Relaxed point defects in CdCa3O4 (C2/m)

Each is one defect in a periodic cell, named by the atoms that it adds and removes. Nearby atoms may have rearranged, and its site needn't be the most stable one. Unless it was free, the lattice is the bulk crystal's, which may come from another functional.

Ca in place of one O atom (Ca28Cd9O35, charge +2), relaxed in r2SCAN:
72
Lattice="-6.5788 -5.0729 5.746 6.5788 -5.0729 -5.746 10.1366 0 5.7564" pbc="T T T"
Cd 6.726 -5.071 -5.317
O 4.558 -5.08 -2.221
Ca 3.014 -6.746 -1.462
Ca 8.164 -5.083 -1.548
Ca 3.018 -3.404 -1.456
Ca 10.692 -5.037 -1.011
O 1.54 -8.408 -0.776
O 7.013 -6.784 -0.804
O 1.501 -5.076 -0.761
O 12.766 -5.078 -0.759
O 7.018 -3.374 -0.805
O 1.54 -1.75 -0.769
Cd 5.461 -5.075 -0.002
O 4.008 -6.751 0.688
O 9.461 -5.087 0.701
O 4.009 -3.395 0.693
Ca 2.529 -8.367 1.311
Ca 2.53 -1.779 1.315
Ca 8.021 -6.766 1.397
Ca 2.46 -5.074 1.386
Ca 13.67 -5.077 1.378
Ca 8.026 -3.391 1.394
O 6.556 -8.439 2.091
O 0.994 -6.773 2.15
O 6.535 -5.075 2.135
O 6.561 -1.717 2.083
O 12.153 -6.772 2.194
O 1.001 -3.371 2.156
O 12.16 -3.382 2.204
Ca -0.657 -8.338 2.815
Ca 5.039 -6.765 2.832
Ca -0.516 -5.072 2.838
Ca 5.043 -3.384 2.833
Ca -0.663 -1.814 2.813
Ca 10.588 -5.077 2.861
Ca 10.563 -8.51 2.985
Ca 10.561 -1.64 3
O 3.448 -8.492 3.467
O 9.078 -6.766 3.524
O -2.086 -6.729 3.532
O -2.093 -3.42 3.53
O 9.08 -3.387 3.522
O 3.463 -1.628 3.492
O 3.513 -5.071 3.565
Ca 7.631 -8.476 4.309
Ca 2.004 -6.767 4.271
Ca -3.608 -5.076 4.277
Ca 7.631 -5.074 4.277
Ca 2.005 -3.38 4.277
Ca 7.628 -1.678 4.309
O 6.103 -6.727 4.965
O 0.488 -5.075 4.981
O 6.097 -3.422 4.967
Cd -1.038 -6.79 5.629
Cd -1.044 -3.364 5.63
Cd 10.108 -6.777 5.714
Cd 4.517 -5.063 5.686
Cd 10.108 -3.374 5.717
Cd 4.663 -2.177 6.048
Cd 4.682 -7.926 6.082
O -2.613 -5.075 6.348
O 8.598 -5.071 6.444
O 8.512 -8.382 6.464
O 2.934 -6.741 6.45
O 2.941 -3.41 6.452
O 8.512 -1.768 6.461
Ca 1.509 -5.076 7.128
Ca 7.115 -6.695 7.167
Ca 7.098 -3.448 7.163
O 5.5 -5.082 7.838
Ca -1.393 -5.083 8.154
O 2.467 -5.076 9.261

Ca in place of one O atom (Ca28Cd9O35, charge +4), loosely relaxed in r2SCAN:
72
Lattice="-6.5788 -5.0729 5.746 6.5788 -5.0729 -5.746 10.1366 0 5.7564" pbc="T T T"
O 7.643 -5.066 -3.654
Ca 6.043 -3.377 -2.865
Ca 11.67 -5.361 -2.191
O 4.608 -5.126 -2.074
Ca 8.68 -5.032 -1.488
Ca 2.995 -6.79 -1.439
Ca 3.018 -3.406 -1.406
Cd 5.748 -7.985 -0.757
O 7.29 -6.621 -0.793
O 7.176 -3.37 -0.766
O 1.533 -8.497 -0.747
O 1.523 -5.109 -0.687
O 1.565 -1.682 -0.704
O 12.782 -5.078 -0.467
Cd 5.617 -1.911 -0.096
Cd 5.621 -5.034 -0.009
Cd 11.113 -6.866 0.208
Cd 11.194 -3.361 0.166
O 4.164 -7.254 0.659
O 9.664 -5.053 0.675
O 4.009 -3.397 0.724
Ca 2.224 -8.311 1.418
Ca 8.087 -6.77 1.433
Ca 2.458 -5.064 1.438
Ca 8.103 -3.411 1.408
Ca 13.685 -5.082 1.541
Ca 2.39 -1.841 1.461
O 6.55 -5.085 2.103
O 6.351 -1.521 2.069
O 12.15 -6.783 2.233
O 0.979 -6.702 2.247
O 0.978 -3.417 2.21
O 6.654 -8.478 2.301
O 12.18 -3.38 2.25
Ca -0.47 -1.582 2.631
Ca -0.578 -5.086 2.807
Ca 10.593 -8.463 2.893
Ca 5.073 -6.791 2.909
Ca 10.626 -5.081 2.9
Ca 5.031 -3.433 2.857
Ca 10.618 -1.715 2.885
O 3.68 -8.701 3.191
O -2.138 -3.408 3.406
O 3.5 -5.133 3.544
O 9.069 -3.392 3.549
O 3.482 -1.769 3.527
O 9.086 -6.756 3.569
O -2.055 -6.752 3.655
Ca -3.658 -5.087 4.116
Ca 2.029 -6.73 4.343
Ca 7.578 -5.085 4.307
Ca 2.1 -3.388 4.34
Ca 7.647 -8.46 4.398
Ca 7.668 -1.712 4.368
O 6.043 -6.798 5.039
O 6.043 -3.341 4.967
O 0.211 -4.943 5.193
Cd 10.057 -6.739 5.707
Cd 4.553 -5.097 5.739
Cd 10.096 -3.424 5.71
O 2.992 -6.785 6.448
O 8.556 -5.082 6.447
O 8.605 -1.707 6.432
O 8.632 -8.443 6.534
O 2.999 -3.42 6.478
Ca -1.493 -4.305 7.005
Ca 7.03 -3.381 7.095
Ca 7.063 -6.781 7.162
Ca 1.54 -5.075 7.224
O 5.541 -5.091 7.872
O 2.515 -5.103 9.327
Cd 3.534 -5.068 11.439

Ca in place of one O atom (Ca28Cd9O35, charge -2), loosely relaxed in r2SCAN:
72
Lattice="-6.5788 -5.0729 5.746 6.5788 -5.0729 -5.746 10.1366 0 5.7564" pbc="T T T"
Cd 7.215 -5.509 -4.527
Ca 5.948 -6.859 -2.632
O 4.634 -4.974 -2.199
Ca 3.13 -3.281 -1.477
Ca 3.065 -6.563 -1.442
Ca 8.683 -4.963 -1.408
O 1.987 -8.336 -1.073
O 1.645 -4.815 -0.757
O 7.134 -6.672 -0.715
O 12.645 -4.949 -0.729
O 7.163 -3.294 -0.733
O 1.695 -1.734 -0.595
Cd 5.543 -8.416 0.043
Cd 11.153 -6.622 0.008
Cd 5.649 -4.968 -0.031
Ca 0.025 -3.241 0.067
O 4.064 -6.657 0.705
O 9.604 -4.917 0.712
O 4.205 -3.394 0.717
Ca 2.506 -8.267 1.27
Ca 8.058 -6.627 1.39
Ca 2.547 -5.016 1.433
Ca 13.659 -5.001 1.438
Ca 8.113 -3.246 1.47
Ca 2.881 -1.829 1.45
O 6.539 -8.324 2.154
O 12.117 -6.574 2.16
O 6.602 -4.936 2.188
O 1.077 -3.375 2.185
O 6.622 -1.573 2.218
O 12.044 -3.202 2.255
O 1.172 -6.666 2.374
Ca -0.564 -8.259 2.708
Ca 10.655 -8.218 2.809
Ca 5.077 -10.024 2.896
Ca 5.046 -6.629 2.852
Ca -0.461 -5.029 2.882
Ca 10.61 -4.908 2.891
Ca 5.17 -3.296 2.949
O 8.967 -6.526 3.371
O 3.567 -8.356 3.562
O -1.969 -6.673 3.565
O 3.578 -4.933 3.578
O -1.959 -3.413 3.636
O 3.609 -1.612 3.611
O 9.103 -3.199 3.659
Ca 7.47 -8.207 4.323
Ca 2.063 -3.287 4.315
Ca 2.114 -6.681 4.374
Ca -3.493 -5.051 4.358
Ca 7.619 -4.922 4.355
Ca 7.675 -1.489 4.429
O 6.002 -6.553 5
O 0.564 -4.967 5.044
O 6.118 -3.222 5.066
Cd 9.927 -8.946 5.391
Cd -0.9 -6.685 5.717
Cd 10.13 -6.363 5.749
Cd 4.588 -8.312 5.824
Cd 4.531 -4.927 5.779
O 3.022 -3.242 6.439
O -2.503 -5.033 6.517
O 8.496 -4.83 6.542
O 8.005 -8.268 6.571
O 3.024 -6.63 6.551
O 8.578 -1.73 6.658
Ca 6.961 -6.549 7.195
Ca 1.501 -4.928 7.185
Ca 7.023 -3.272 7.266
O 5.481 -4.935 7.938
Ca 4.035 -6.559 8.757
O 2.431 -4.815 9.241

Ca in place of one O atom (Ca28Cd9O35, charge +3, atomic moments summing to 0.4 μB), relaxed in r2SCAN:
72
Lattice="-6.5788 -5.0729 5.746 6.5788 -5.0729 -5.746 10.1366 0 5.7564" pbc="T T T"
O 4.559 -5.076 -2.216
Ca 3.013 -6.753 -1.45
Ca 8.202 -5.082 -1.432
Ca 3.016 -3.396 -1.445
Ca 10.728 -5.044 -1.006
O 7.007 -6.788 -0.791
O 1.51 -5.075 -0.761
O 12.8 -5.079 -0.751
O 7.011 -3.37 -0.792
O 1.492 -8.465 -0.74
O 1.492 -1.688 -0.733
Cd 5.454 -5.074 0.009
Cd 16.652 -5.073 -0.011
O 3.993 -6.763 0.694
O 9.462 -5.083 0.699
O 3.993 -3.382 0.699
Ca 2.519 -8.375 1.325
Ca 2.52 -1.771 1.331
Ca 8.017 -6.769 1.409
Ca 2.461 -5.075 1.399
Ca 13.656 -5.076 1.395
Ca 8.021 -3.385 1.406
O 6.561 -8.444 2.105
O 6.531 -5.075 2.135
O 6.565 -1.711 2.1
O 0.99 -6.791 2.152
O 12.161 -6.78 2.193
O 0.995 -3.355 2.156
O 12.166 -3.371 2.201
Ca -0.644 -8.349 2.831
Ca 5.032 -6.764 2.834
Ca -0.511 -5.073 2.848
Ca 5.034 -3.385 2.836
Ca -0.648 -1.803 2.83
Ca 10.581 -8.489 2.947
Ca 10.59 -5.076 2.856
Ca 10.578 -1.659 2.959
O 3.448 -8.498 3.482
O 9.089 -6.768 3.53
O -2.085 -6.744 3.53
O -2.09 -3.407 3.527
O 9.091 -3.383 3.528
O 3.46 -1.63 3.504
O 3.512 -5.073 3.576
Ca 7.609 -8.454 4.293
Ca 2.003 -6.766 4.284
Ca -3.588 -5.075 4.264
Ca 7.631 -5.074 4.272
Ca 2.003 -3.383 4.288
Ca 7.608 -1.699 4.293
O 6.116 -6.732 4.969
O 0.481 -5.076 4.997
O 6.112 -3.418 4.971
Cd -1.042 -6.789 5.639
Cd -1.047 -3.363 5.64
Cd 10.113 -6.753 5.711
Cd 4.526 -5.066 5.686
Cd 10.112 -3.398 5.714
Cd 4.661 -2.187 6.038
Cd 4.676 -7.927 6.065
O -2.643 -5.075 6.353
O 8.604 -5.072 6.446
O 8.58 -8.442 6.457
O 2.938 -6.734 6.469
O 2.942 -3.415 6.47
O 8.58 -1.708 6.456
Ca 1.502 -5.075 7.133
Ca 7.13 -6.708 7.159
Ca 7.118 -3.438 7.155
O 5.524 -5.08 7.833
Ca -1.403 -5.081 8.148
O 2.507 -5.075 9.318

Ca in place of one O atom (Ca28Cd9O35, charge +1, atomic moments summing to 0.7 μB), loosely relaxed in r2SCAN:
72
Lattice="-6.5788 -5.0729 5.746 6.5788 -5.0729 -5.746 10.1366 0 5.7564" pbc="T T T"
Cd 6.708 -5.082 -5.341
O 4.557 -5.085 -2.23
Ca 3.007 -6.737 -1.487
Ca 8.207 -5.128 -1.548
Ca 3.036 -3.399 -1.443
Ca 10.713 -4.901 -0.913
O 1.541 -8.399 -0.816
O 6.985 -6.812 -0.809
O 12.791 -5.199 -0.823
O 1.503 -5.08 -0.769
O 7.031 -3.401 -0.811
O 1.55 -1.746 -0.749
Cd 5.475 -5.087 0.003
O 4.003 -6.752 0.678
O 9.379 -5.198 0.702
O 4.012 -3.395 0.706
Ca 2.504 -8.367 1.27
Ca 13.646 -5.062 1.349
Ca 2.539 -1.777 1.333
Ca 7.984 -6.795 1.409
Ca 2.462 -5.082 1.386
Ca 8.053 -3.402 1.373
O 6.504 -8.459 2.129
O 0.985 -6.765 2.145
O 12.143 -6.759 2.149
O 6.522 -5.084 2.135
O 6.55 -1.741 2.067
O 1.011 -3.366 2.163
O 12.211 -3.322 2.28
Ca -0.643 -8.347 2.814
Ca -0.501 -5.069 2.848
Ca 10.597 -5.065 2.815
Ca 5.047 -3.398 2.842
Ca -0.669 -1.815 2.807
Ca 5.018 -6.789 2.873
Ca 10.558 -8.493 2.955
Ca 10.569 -1.622 3.01
O 3.339 -8.597 3.341
O 9.084 -6.771 3.526
O -2.053 -6.726 3.543
O -2.098 -3.415 3.518
O 9.112 -3.389 3.501
O 3.48 -1.613 3.542
O 3.496 -5.085 3.554
Ca 7.595 -8.48 4.327
Ca 2.022 -6.8 4.288
Ca -3.603 -5.077 4.269
Ca 7.662 -5.059 4.267
Ca 2.007 -3.385 4.29
Ca 7.646 -1.702 4.286
O 6.202 -6.619 4.969
O 0.491 -5.077 4.982
O 6.107 -3.431 4.96
Cd -1.019 -6.796 5.637
Cd -1.067 -3.379 5.644
Cd 10.102 -6.777 5.693
Cd 4.512 -5.062 5.689
Cd 10.128 -3.372 5.712
Cd 4.639 -2.154 5.965
Cd 4.711 -7.813 6.129
O -2.602 -5.092 6.334
O 8.507 -8.381 6.465
O 2.885 -6.646 6.529
O 8.632 -5.046 6.454
O 2.936 -3.414 6.459
O 8.515 -1.769 6.456
Ca 7.086 -3.438 7.144
Ca 7.143 -6.677 7.174
Ca 1.468 -5.059 7.156
O 5.519 -5.07 7.856
Ca -1.452 -5.128 8.202
O 2.481 -5.056 9.299

Ca in place of one O atom (Ca28Cd9O35, charge -1, atomic moments summing to 0.6 μB), loosely relaxed in r2SCAN:
72
Lattice="-6.5788 -5.0729 5.746 6.5788 -5.0729 -5.746 10.1366 0 5.7564" pbc="T T T"
Cd 7.236 -5.509 -4.469
Ca 5.944 -6.86 -2.617
O 4.631 -4.965 -2.194
Ca 3.077 -6.564 -1.45
Ca 3.113 -3.286 -1.462
Ca 8.684 -4.963 -1.397
O 1.935 -8.295 -1.019
O 7.156 -3.287 -0.752
O 7.139 -6.666 -0.7
O 1.596 -4.871 -0.729
O 12.647 -4.94 -0.728
O 1.676 -1.714 -0.592
Cd 11.159 -6.621 0.004
Cd -0.008 -6.423 0.013
Cd 5.654 -4.967 -0.02
Cd 5.551 -8.409 0.05
Ca 0.025 -3.237 0.064
O 4.076 -6.646 0.703
O 9.605 -4.923 0.721
O 4.2 -3.389 0.711
Ca 2.538 -8.262 1.282
Ca 8.072 -6.631 1.412
Ca 2.557 -5 1.435
Ca 13.657 -4.979 1.434
Ca 8.11 -3.244 1.461
Ca 2.886 -1.822 1.45
O 6.547 -8.319 2.157
O 12.139 -6.579 2.155
O 6.615 -4.942 2.192
O 1.074 -3.349 2.191
O 6.611 -1.574 2.203
O 1.128 -6.64 2.295
O 12.064 -3.214 2.254
Ca -0.579 -8.254 2.747
Ca 10.667 -8.223 2.788
Ca 5.077 -10.022 2.893
Ca 5.05 -6.625 2.854
Ca -0.475 -5.01 2.896
Ca 10.616 -4.911 2.887
Ca 5.168 -3.297 2.947
O 9.013 -6.556 3.438
O 3.547 -8.351 3.541
O -1.993 -6.662 3.583
O 3.57 -4.936 3.574
O -1.988 -3.398 3.634
O 3.607 -1.606 3.609
O 9.106 -3.207 3.651
Ca 7.457 -8.214 4.321
Ca 2.096 -6.673 4.347
Ca 2.067 -3.281 4.321
Ca -3.513 -5.028 4.36
Ca 7.62 -4.924 4.352
Ca 7.662 -1.502 4.415
O 6.003 -6.559 5.007
O 0.553 -4.966 5.035
O 6.125 -3.23 5.067
Cd 9.905 -9.021 5.334
Cd -0.911 -6.679 5.719
Cd 4.575 -8.311 5.816
Cd 4.53 -4.929 5.772
O 3.025 -3.241 6.442
O 3.023 -6.634 6.522
O -2.506 -5.023 6.513
O 8.551 -4.87 6.528
O 8.074 -8.242 6.571
O 8.599 -1.698 6.652
Ca 6.957 -6.553 7.202
Ca 1.498 -4.933 7.172
Ca 7.042 -3.272 7.246
O 5.495 -4.926 7.944
Ca 4.035 -6.574 8.731
O 2.433 -4.845 9.228

Cd in place of one O atom (Ca27Cd10O35, charge +2), loosely relaxed in r2SCAN:
72
Lattice="-6.5788 -5.0729 5.746 6.5788 -5.0729 -5.746 10.1366 0 5.7564" pbc="T T T"
O 7.656 -5.076 -3.627
Ca 11.6 -5.069 -2.331
O 4.577 -5.075 -2.127
Ca 2.966 -3.418 -1.453
Ca 2.972 -6.737 -1.45
Ca 8.63 -5.074 -1.429
O 7.178 -6.699 -0.775
O 7.178 -3.45 -0.777
O 1.572 -8.475 -0.718
O 1.48 -5.078 -0.727
O 1.571 -1.679 -0.72
O 12.742 -5.076 -0.541
Cd 5.522 -7.962 -0.32
Cd 5.509 -2.21 -0.333
Cd 5.549 -5.081 0.028
Cd 11.121 -6.819 0.109
Cd 11.117 -3.326 0.11
O 3.975 -6.724 0.725
O 9.598 -5.073 0.724
O 3.972 -3.435 0.726
Ca 2.467 -8.383 1.448
Ca 8.073 -6.773 1.432
Ca 2.46 -5.077 1.436
Ca 8.071 -3.374 1.433
Ca 2.465 -1.77 1.447
Ca 13.671 -5.075 1.487
O 6.567 -5.075 2.138
O 6.507 -8.552 2.184
O 1.003 -6.765 2.188
O 12.149 -6.765 2.203
O 1.005 -3.385 2.187
O 12.146 -3.384 2.201
O 6.512 -1.595 2.183
Ca -0.486 -8.499 2.76
Ca -0.487 -1.654 2.763
Ca 10.63 -8.456 2.895
Ca 5.045 -6.776 2.885
Ca -0.525 -5.074 2.865
Ca 10.594 -5.075 2.871
Ca 5.048 -3.37 2.883
Ca 10.627 -1.692 2.894
O -2.069 -6.809 3.491
O -2.065 -3.344 3.498
O 3.521 -8.442 3.596
O 9.08 -6.774 3.565
O 3.522 -5.074 3.576
O 9.08 -3.376 3.565
O 3.522 -1.704 3.59
Ca -3.563 -5.077 4.212
Ca 2.049 -6.747 4.344
Ca 7.595 -5.075 4.321
Ca 2.058 -3.397 4.344
Ca 7.631 -8.457 4.351
Ca 7.631 -1.692 4.351
O 6.077 -6.78 5.009
O 6.077 -3.371 5.01
O 0.491 -5.059 5.055
Cd 10.101 -6.753 5.74
Cd 4.563 -5.074 5.735
Cd 10.101 -3.398 5.74
O 8.612 -8.46 6.463
O 3.011 -6.76 6.496
O 8.579 -5.074 6.471
O 3.015 -3.383 6.497
O 8.613 -1.689 6.465
Cd -1.303 -5.083 6.583
Ca 7.06 -6.774 7.139
Ca 7.061 -3.377 7.141
Ca 1.572 -5.071 7.208
O 5.576 -5.075 7.91
O 2.536 -5.074 9.334
Cd 3.57 -5.076 11.458

Cd in place of one O atom (Ca27Cd10O35, charge +4), loosely relaxed in r2SCAN:
72
Lattice="-6.5788 -5.0729 5.746 6.5788 -5.0729 -5.746 10.1366 0 5.7564" pbc="T T T"
O 7.643 -5.073 -3.628
Ca 11.581 -5.07 -2.348
O 4.57 -5.07 -2.087
Ca 2.943 -6.725 -1.435
Ca 8.624 -5.075 -1.438
Ca 2.931 -3.428 -1.439
O 7.169 -6.71 -0.778
O 7.175 -3.443 -0.779
O 1.569 -8.483 -0.707
O 1.459 -5.077 -0.713
O 1.569 -1.666 -0.709
O 12.73 -5.073 -0.569
Cd 5.486 -7.901 -0.288
Cd 5.468 -2.285 -0.317
Cd 5.554 -5.085 0.034
Cd 11.14 -6.804 0.113
Cd 11.137 -3.342 0.113
O 3.946 -6.757 0.75
O 9.61 -5.073 0.708
O 3.939 -3.389 0.752
Ca 8.095 -6.749 1.413
Ca 2.443 -5.075 1.444
Ca 8.092 -3.397 1.416
Ca 2.379 -8.339 1.462
Ca 13.659 -5.073 1.49
Ca 2.373 -1.808 1.463
O 6.459 -8.57 2.087
O 6.552 -5.075 2.114
O 6.47 -1.59 2.113
O 0.974 -6.755 2.196
O 12.158 -6.761 2.214
O 0.973 -3.394 2.195
O 12.154 -3.385 2.213
Ca -0.502 -8.502 2.769
Ca -0.506 -1.65 2.779
Ca 10.643 -8.422 2.911
Ca 5.028 -6.762 2.893
Ca -0.533 -5.075 2.853
Ca 10.589 -5.075 2.872
Ca 5.028 -3.385 2.893
Ca 10.638 -1.724 2.911
O 3.518 -8.463 3.531
O 3.519 -1.681 3.528
O -2.081 -6.764 3.577
O 9.063 -6.781 3.554
O 3.523 -5.075 3.574
O -2.072 -3.386 3.589
O 9.064 -3.37 3.557
Ca -3.633 -5.073 4.169
Ca 2.072 -6.77 4.334
Ca 7.594 -5.074 4.318
Ca 2.072 -3.376 4.332
Ca 7.641 -8.454 4.378
Ca 7.641 -1.694 4.376
O 6.079 -6.794 4.999
O 0.571 -5.069 4.997
O 6.08 -3.357 5.002
Cd 10.073 -6.74 5.74
Cd 4.602 -5.073 5.712
Cd 10.072 -3.408 5.742
O 8.597 -8.453 6.477
O 3.042 -6.781 6.486
O 8.556 -5.073 6.483
O 3.045 -3.362 6.486
O 8.597 -1.694 6.48
Cd -0.858 -5.104 6.554
Ca 7.052 -6.776 7.137
Ca 7.052 -3.373 7.141
Ca 1.799 -5.069 7.228
O 5.562 -5.074 7.903
O 2.536 -5.072 9.345
Cd 3.553 -5.075 11.472

Cd in place of one O atom (Ca27Cd10O35, charge -2), loosely relaxed in r2SCAN:
72
Lattice="-6.5788 -5.0729 5.746 6.5788 -5.0729 -5.746 10.1366 0 5.7564" pbc="T T T"
Cd 6.593 -5.075 -5.725
O 7.513 -5.071 -3.558
Ca 6.013 -6.77 -2.853
Ca 6.009 -3.38 -2.847
Ca 11.79 -5.078 -2.654
O 4.505 -5.077 -2.138
Ca 8.691 -5.072 -1.473
Ca 3.053 -6.805 -1.365
Ca 3.047 -3.353 -1.371
O 1.457 -8.429 -0.75
O 7.244 -6.671 -0.779
O 7.221 -3.481 -0.764
O 1.458 -1.726 -0.753
O 1.479 -5.076 -0.721
O 12.733 -5.077 -0.633
Cd 5.842 -8.202 -0.062
Cd 5.806 -1.941 -0.064
Cd 5.458 -5.083 0.052
O 9.653 -5.075 0.733
O 3.83 -6.61 0.813
O 3.846 -3.53 0.807
Ca 8.122 -6.747 1.435
Ca 8.117 -3.404 1.433
Ca 2.367 -1.801 1.449
Ca 2.348 -8.343 1.453
Ca 2.389 -5.071 1.49
Ca 13.651 -5.077 1.479
O 6.615 -5.077 2.144
O 0.901 -6.764 2.222
O 12.142 -6.76 2.185
O 0.907 -3.378 2.212
O 12.14 -3.393 2.183
O 6.769 -8.42 2.375
O 6.76 -1.731 2.366
Ca 5.081 -6.808 2.798
Ca 5.085 -3.353 2.805
Ca 10.59 -8.432 2.858
Ca 10.653 -5.076 2.901
Ca 10.588 -1.72 2.855
Ca -0.566 -5.073 3.04
O -2.191 -6.787 3.372
O -2.187 -3.372 3.373
O 3.607 -8.474 3.579
O 9.121 -6.731 3.583
O 3.642 -5.076 3.575
O 9.12 -3.421 3.582
O 3.619 -1.681 3.58
Ca -3.705 -5.081 4.087
Ca 2.139 -6.777 4.318
Ca 7.585 -5.077 4.304
Ca 2.151 -3.366 4.314
Ca 7.694 -8.449 4.377
Ca 7.693 -1.704 4.373
O 0.916 -5.065 4.868
O 6.091 -6.776 4.992
O 6.093 -3.379 4.993
Cd 4.539 -5.077 5.701
Cd 4.574 -8.442 5.768
Cd 10.087 -6.729 5.775
Cd 10.088 -3.42 5.772
Cd 4.578 -1.708 5.771
Cd -2.235 -5.05 6.302
O 8.558 -5.074 6.443
O 8.599 -8.472 6.51
O 3.034 -6.794 6.486
O 3.04 -3.353 6.486
O 8.598 -1.679 6.506
Ca 7.046 -6.78 7.109
Ca 1.444 -5.074 7.118
Ca 7.047 -3.373 7.111
O 5.493 -5.077 7.832
O 2.58 -5.077 9.345

Cd in place of one O atom (Ca27Cd10O35, charge +3, atomic moments summing to 0.6 μB), loosely relaxed in r2SCAN:
72
Lattice="-6.5788 -5.0729 5.746 6.5788 -5.0729 -5.746 10.1366 0 5.7564" pbc="T T T"
O 7.652 -5.075 -3.628
Ca 11.577 -5.072 -2.326
O 4.574 -5.073 -2.108
Ca 2.955 -6.729 -1.447
Ca 8.623 -5.073 -1.432
Ca 2.948 -3.424 -1.448
O 7.174 -6.705 -0.777
O 7.174 -3.444 -0.777
O 1.575 -8.48 -0.713
O 1.469 -5.077 -0.721
O 1.575 -1.671 -0.713
O 12.735 -5.075 -0.552
Cd 5.495 -7.924 -0.319
Cd 5.483 -2.24 -0.328
Cd 5.554 -5.079 0.031
Cd 11.129 -6.814 0.113
Cd 11.127 -3.333 0.114
O 3.964 -6.741 0.735
O 9.601 -5.073 0.714
O 3.96 -3.41 0.737
Ca 8.079 -6.764 1.423
Ca 2.454 -5.076 1.438
Ca 8.079 -3.384 1.424
Ca 2.425 -8.361 1.456
Ca 13.666 -5.075 1.487
Ca 2.423 -1.788 1.456
O 6.488 -8.572 2.139
O 6.559 -5.074 2.128
O 6.496 -1.586 2.148
O 0.99 -6.759 2.192
O 12.152 -6.763 2.207
O 0.99 -3.39 2.191
O 12.15 -3.385 2.206
Ca -0.495 -8.499 2.763
Ca -0.496 -1.651 2.768
Ca 10.638 -8.442 2.903
Ca 5.039 -6.77 2.89
Ca -0.53 -5.074 2.855
Ca 10.59 -5.075 2.869
Ca 5.037 -3.378 2.89
Ca 10.637 -1.706 2.903
O -2.074 -6.787 3.53
O -2.07 -3.364 3.534
O 3.517 -8.449 3.563
O 9.071 -6.779 3.559
O 3.521 -5.076 3.576
O 9.072 -3.372 3.559
O 3.516 -1.697 3.561
Ca -3.592 -5.076 4.194
Ca 2.058 -6.758 4.341
Ca 7.596 -5.074 4.319
Ca 2.062 -3.388 4.339
Ca 7.632 -8.458 4.359
Ca 7.633 -1.691 4.361
O 6.078 -6.786 5.004
O 0.519 -5.067 5.042
O 6.078 -3.364 5.005
Cd 10.087 -6.749 5.737
Cd 4.583 -5.074 5.726
Cd 10.086 -3.401 5.738
O 8.605 -8.457 6.467
O 3.028 -6.77 6.492
O 8.571 -5.074 6.476
O 3.029 -3.375 6.492
O 8.606 -1.691 6.469
Cd -1.064 -5.093 6.588
Ca 7.057 -6.774 7.14
Ca 7.058 -3.375 7.14
Ca 1.686 -5.074 7.22
O 5.573 -5.074 7.911
O 2.539 -5.075 9.339
Cd 3.562 -5.075 11.463

Cd in place of one O atom (Ca27Cd10O35, charge +1, atomic moments summing to 0.7 μB), loosely relaxed in r2SCAN:
72
Lattice="-6.5788 -5.0729 5.746 6.5788 -5.0729 -5.746 10.1366 0 5.7564" pbc="T T T"
O 7.668 -5.082 -3.634
Ca 11.694 -5.054 -2.458
O 4.572 -5.074 -2.13
Ca 2.96 -3.424 -1.452
Ca 2.979 -6.739 -1.441
Ca 8.665 -5.077 -1.438
O 7.18 -6.686 -0.774
O 7.196 -3.477 -0.79
O 1.568 -8.473 -0.724
O 1.467 -5.081 -0.73
O 1.561 -1.686 -0.73
O 12.722 -5.07 -0.561
Cd 5.483 -2.312 -0.302
Cd 5.515 -7.919 -0.228
Cd 5.537 -5.095 0.045
Cd 11.13 -6.797 0.075
Cd 11.119 -3.34 0.077
O 9.602 -5.068 0.729
O 3.909 -3.53 0.75
O 3.924 -6.649 0.752
Ca 2.486 -8.375 1.443
Ca 8.081 -6.77 1.446
Ca 8.072 -3.362 1.439
Ca 2.476 -1.787 1.435
Ca 2.421 -5.083 1.459
Ca 13.666 -5.074 1.48
O 6.576 -5.065 2.143
O 0.985 -6.777 2.195
O 12.15 -6.76 2.199
O 0.987 -3.379 2.193
O 12.141 -3.387 2.192
O 6.612 -8.478 2.281
O 6.597 -1.621 2.286
Ca -0.483 -8.503 2.763
Ca -0.488 -1.66 2.788
Ca 10.623 -8.452 2.884
Ca 5.055 -6.77 2.889
Ca -0.539 -5.077 2.898
Ca 10.598 -5.074 2.869
Ca 5.056 -3.359 2.878
Ca 10.617 -1.691 2.88
O -2.078 -6.835 3.452
O -2.065 -3.333 3.49
O 3.543 -8.447 3.584
O 9.099 -6.759 3.581
O 3.524 -5.07 3.594
O 9.093 -3.383 3.576
O 3.547 -1.687 3.57
Ca -3.583 -5.081 4.191
Ca 7.594 -5.07 4.324
Ca 2.057 -3.389 4.347
Ca 7.648 -8.448 4.359
Ca 2.041 -6.747 4.35
Ca 7.644 -1.691 4.362
O 6.078 -6.766 5.019
O 0.545 -5.046 5.028
O 6.081 -3.375 5.02
Cd 10.102 -6.752 5.75
Cd 4.547 -5.069 5.734
Cd 10.099 -3.398 5.75
Cd -1.475 -5.139 6.365
O 8.614 -8.467 6.471
O 3.01 -6.76 6.494
O 8.576 -5.071 6.475
O 3.021 -3.37 6.494
O 8.613 -1.683 6.482
Ca 7.057 -6.776 7.137
Ca 7.061 -3.372 7.147
Ca 1.507 -5.061 7.205
O 5.567 -5.073 7.901
O 2.554 -5.071 9.344
Cd 3.578 -5.077 11.465
